Relaxed crystal structures

KIn5Se8 (C2/m), relaxed in r2SCAN+rVV10:
{"group": "C2/m", "cell": {"a": 19.855, "b": 4.017, "c": 9.7, "beta": 101.99}, "sites": [["K", "2a", 0, 0, 0], ["In", "2d", 0, 0.5, 0.5], ["In", "4i", 0.1389, 0, 0.3934], ["In", "4i", 0.2187, 0, 0.8392], ["Se", "4i", 0.0874, 0, 0.6206], ["Se", "4i", 0.2597, 0, 0.3447], ["Se", "4i", 0.3384, 0, 0.0294], ["Se", "4i", 0.4372, 0, 0.7301]]}

In3AsSe3 (R3m), relaxed in r2SCANh:
{"group": "R3m", "cell": {"a": 8.342, "c": 10.093}, "sites": [["In", "9b", 0.1572, -0.1572, 0.3333], ["As", "3a", 0, 0, 0.2086], ["Se", "9b", -0.1573, 0.1573, -0.0738]]}
